Relaxed structures: Pnma MoO3(100) on R3m BaTiO3(11-20)

3 cells of MoO3(100) on 2 of BaTiO3(11-20), with [001] along [1-10-1]; the film is strained by +2.6% and +2.3% in the plane and −2.4% along its normal. The learned potential PET-MAD placed the film on the substrate, for up to three pairs of terminations. DFT then relaxed up to 6 Å on each side of the interface, with the rest of the substrate held and the rest of the film rigid, and the same atoms of each slab alone.

The interface (14 Ba, 18 Mo, 96 O and 14 Ti atoms), relaxed in r2SCAN+rVV10:
142
Lattice="4.0016 0 0 0.0307 11.3289 0 0 0 53.76" pbc="T T F"
O 1.975 4.232 6.657
O 1.99 9.896 6.657
Ba 3.998 5.642 7.69
Ba 4.013 11.307 7.69
O 3.96 2.667 7.833
O 3.976 8.331 7.833
Ti 2.004 3.031 7.913
Ti 2.02 8.695 7.913
O 1.957 1.244 9.173
O 1.973 6.909 9.173
O 1.97 4.158 9.324
O 1.986 9.822 9.324
Ti 2.058 0.079 10.631
O 3.941 5.612 10.635
Ti 2.073 5.744 10.631
O 3.956 11.277 10.635
Ba 4.006 2.823 10.688
Ba 4.021 8.488 10.688
O 1.961 1.338 12.052
O 1.969 4.17 12.088
O 1.977 7.002 12.052
O 1.984 9.834 12.088
O 3.941 2.771 13.483
Ti 2.047 2.886 13.483
Ba 4.014 5.661 13.483
O 3.957 8.436 13.483
Ti 2.062 8.551 13.483
Ba 4.03 11.325 13.483
O 1.961 1.338 14.914
O 1.969 4.17 14.879
O 1.977 7.002 14.914
O 1.984 9.834 14.879
Ti 2.039 0.054 16.31
Ba 4.007 2.829 16.31
O 3.949 5.604 16.31
Ti 2.054 5.718 16.31
Ba 4.022 8.493 16.31
O 3.964 11.268 16.31
O 1.961 1.338 17.706
O 1.969 4.17 17.741
O 1.977 7.002 17.706
O 1.984 9.834 17.741
O 3.941 2.771 19.137
Ti 2.047 2.886 19.137
Ba 4.014 5.661 19.137
O 3.957 8.436 19.137
Ti 2.062 8.551 19.137
Ba 4.03 11.325 19.137
O 1.968 4.162 20.515
O 1.984 9.827 20.51
O 1.961 1.348 20.607
O 1.977 7.009 20.598
Ba 4.003 2.807 21.944
Ba 4.016 8.475 21.933
Ti 2.055 0.069 22
O 3.942 5.598 21.979
Ti 2.069 5.729 21.984
O 3.957 11.266 21.991
O 1.97 4.149 23.306
O 1.984 9.802 23.284
O 1.961 1.222 23.472
O 1.974 6.89 23.451
O 3.967 2.673 24.742
Ti 1.994 3.009 24.709
Ti 2.008 8.659 24.683
O 3.977 8.322 24.752
Ba 3.996 5.611 24.921
Ba 4.007 11.284 24.963
O 1.978 4.182 26
O 1.982 9.85 25.95
O 3.885 2.324 27.709
O 3.898 6.412 27.67
O 3.912 10.362 27.752
Mo 3.659 2.568 29.347
Mo 3.666 6.361 29.336
Mo 3.678 10.149 29.389
O 1.931 2.591 29.512
O 1.944 6.36 29.494
O 1.949 10.125 29.548
O 3.971 4.473 29.783
O 3.981 8.242 29.824
O 3.947 0.698 29.927
O 0.053 2.597 31.609
O 0.055 6.354 31.582
O 0.077 10.128 31.627
O 2.087 0.7 31.941
O 2.085 4.478 31.916
O 2.097 8.23 31.923
Mo 0.367 0.699 32.104
Mo 0.361 4.471 32.101
Mo 0.374 8.242 32.102
O 0.131 0.695 33.758
O 0.141 4.471 33.758
O 0.151 8.248 33.758
O 2.134 2.582 34.319
O 2.145 6.358 34.319
O 2.155 10.134 34.319
Mo 2.347 2.588 35.981
Mo 2.357 6.364 35.981
Mo 2.367 10.141 35.981
O 0.068 2.635 36.167
O 0.078 6.411 36.167
O 0.088 10.187 36.167
O 2.029 0.719 36.471
O 2.039 4.495 36.471
O 2.05 8.271 36.471
O 1.98 2.606 38.249
O 1.99 6.383 38.249
O 2 10.159 38.249
O 3.94 0.696 38.559
O 3.95 4.472 38.559
O 3.96 8.248 38.559
Mo 1.661 0.725 38.741
Mo 1.671 4.502 38.741
Mo 1.682 8.278 38.741
O 1.873 0.73 40.403
O 1.883 4.506 40.403
O 1.894 8.282 40.403
O 3.879 2.619 40.968
O 3.889 6.396 40.968
O 3.899 10.172 40.968
Mo 3.665 2.621 42.629
Mo 3.675 6.397 42.629
Mo 3.685 10.173 42.629
O 1.942 2.618 42.815
O 1.952 6.394 42.815
O 1.963 10.171 42.815
O 3.966 0.729 43.116
O 3.976 4.505 43.116
O 3.986 8.281 43.116
O 0.032 2.616 44.898
O 0.043 6.392 44.898
O 0.053 10.168 44.898
O 2.067 0.724 45.226
O 2.077 4.5 45.226
O 2.087 8.277 45.226
Mo 0.338 0.723 45.396
Mo 0.348 4.499 45.396
Mo 0.359 8.275 45.396
O 0.11 0.728 47.046
O 0.12 4.505 47.046
O 0.13 8.281 47.046

The strained slab of Pnma MoO3(100) alone (18 Mo and 54 O atoms), relaxed in r2SCAN+rVV10:
72
Lattice="4.0016 0 0 0.0307 11.3289 0 0 0 33.6" pbc="T T F"
O 3.877 2.58 7.194
O 3.887 6.356 7.194
O 3.897 10.133 7.194
Mo 3.652 2.581 8.846
Mo 3.662 6.357 8.846
Mo 3.672 10.133 8.846
O 1.926 2.581 9.017
O 1.936 6.358 9.017
O 1.946 10.134 9.017
O 3.957 0.692 9.336
O 3.967 4.468 9.336
O 3.978 8.245 9.336
O 0.05 2.58 11.108
O 0.06 6.356 11.108
O 0.071 10.132 11.108
O 2.079 0.69 11.418
O 2.089 4.466 11.418
O 2.1 8.243 11.418
Mo 0.358 0.691 11.596
Mo 0.368 4.467 11.596
Mo 0.378 8.243 11.596
O 0.133 0.692 13.253
O 0.143 4.469 13.253
O 0.153 8.245 13.253
O 2.137 2.579 13.813
O 2.147 6.355 13.813
O 2.157 10.132 13.813
Mo 2.349 2.585 15.476
Mo 2.359 6.362 15.476
Mo 2.369 10.138 15.476
O 0.07 2.632 15.661
O 0.08 6.408 15.661
O 0.09 10.185 15.661
O 2.031 0.716 15.966
O 2.041 4.492 15.966
O 2.052 8.269 15.966
O 1.982 2.604 17.744
O 1.992 6.38 17.744
O 2.002 10.156 17.744
O 3.942 0.693 18.054
O 3.952 4.469 18.054
O 3.963 8.245 18.054
Mo 1.663 0.723 18.235
Mo 1.674 4.499 18.235
Mo 1.684 8.275 18.235
O 1.875 0.727 19.898
O 1.886 4.503 19.898
O 1.896 8.28 19.898
O 3.881 2.617 20.462
O 3.891 6.393 20.462
O 3.901 10.169 20.462
Mo 3.667 2.618 22.123
Mo 3.677 6.394 22.123
Mo 3.688 10.171 22.123
O 1.945 2.615 22.309
O 1.955 6.391 22.309
O 1.965 10.168 22.309
O 3.968 0.726 22.61
O 3.978 4.502 22.61
O 3.988 8.278 22.61
O 0.035 2.613 24.392
O 0.045 6.389 24.392
O 0.055 10.166 24.392
O 2.069 0.721 24.72
O 2.079 4.498 24.72
O 2.089 8.274 24.72
Mo 0.34 0.72 24.89
Mo 0.351 4.497 24.89
Mo 0.361 8.273 24.89
O 0.112 0.726 26.541
O 0.122 4.502 26.541
O 0.133 8.278 26.541
